Relaxed surfaces of Y2AsTe (R-3m)

Miller indices refer to the conventional cell with roughly a = 4.2 Å, c = 20.6 Å. A slab's termination, or an adsorbate's site, needn't be the most stable one. Unless it was free, the lattice is the bulk crystal's, which may come from another functional.

A (10-14) slab (5 As, 5 Te and 10 Y atoms), relaxed in r2SCAN+rVV10:
20
Lattice="4.1824 0 0 0 8.5356 0 0 0 27.5018" pbc="T T F"
Te 2.091 2.204 7.567
As 2.091 6.458 7.691
Y 0 4.54 7.892
Y 0 8.417 7.999
Y 2.091 6.603 10.636
As 0 0.004 10.771
Y 2.091 1.934 10.82
Te 0 4.265 10.835
Y 0 0.107 13.588
As 2.091 2.049 13.751
Te 2.091 6.317 13.751
Y 0 3.992 13.914
Y 2.091 2.165 16.681
As 0 4.095 16.731
Te 0 8.369 16.667
Y 2.091 6.031 16.866
Y 0 4.218 19.503
Y 0 8.094 19.61
As 2.091 6.177 19.811
Te 2.091 1.895 19.935

A (10-17) slab (14 As, 14 Te and 28 Y atoms), relaxed in r2SCAN+rVV10:
56
Lattice="8.3648 0 0 -2.0912 10.9982 0 0 0 31.5248" pbc="T T F"
Te -0.003 6.467 7.502
Y 1.981 4.469 8.544
Y 6.383 4.469 8.55
As 4.179 2.588 8.706
As 0.002 2.519 8.862
Y 2.125 0.761 9.487
Y 6.238 0.778 9.495
Te 2.114 9.49 9.801
Te 6.251 9.515 9.803
Y -0.006 7.324 10.552
Y 4.189 7.371 10.728
As 2.076 5.448 11.147
As 6.288 5.446 11.156
Y 4.18 3.566 11.505
Y 0.001 3.533 11.617
Te 2.107 1.357 12.389
Te 6.257 1.359 12.392
Y 2.084 10.108 12.978
Y 6.282 10.118 12.973
As -0.004 8.208 13.357
As 4.187 8.213 13.401
Y 2.081 6.307 13.832
Y 6.283 6.305 13.847
Te 0.002 4.117 14.648
Te 4.18 4.111 14.601
Y 2.097 1.919 15.428
Y 6.269 1.925 15.421
As -0.001 0.005 15.758
As 2.093 10.993 15.767
Y -0.006 9.079 16.097
Y 4.187 9.073 16.104
Te 2.089 6.881 16.877
Te 6.276 6.887 16.924
Y 0.01 4.691 17.693
Y 4.174 4.693 17.678
As 6.269 2.785 18.124
As 2.095 2.79 18.168
Y 0.008 0.89 18.547
Y 4.174 0.881 18.551
Te -0.016 9.641 19.136
Te 4.199 9.64 19.133
Y 2.09 7.465 19.907
Y 6.276 7.433 20.02
As 0.016 5.55 20.377
As 4.168 5.552 20.369
Y 6.267 3.627 20.797
Y 2.098 3.674 20.973
Te -0.022 1.508 21.724
Te 4.205 1.483 21.722
Y -0.034 10.237 22.038
Y 4.218 10.22 22.03
As 2.089 8.479 22.663
As 6.277 8.41 22.819
Y 0.111 6.529 22.981
Y 4.073 6.529 22.975
Te 2.094 4.531 24.023
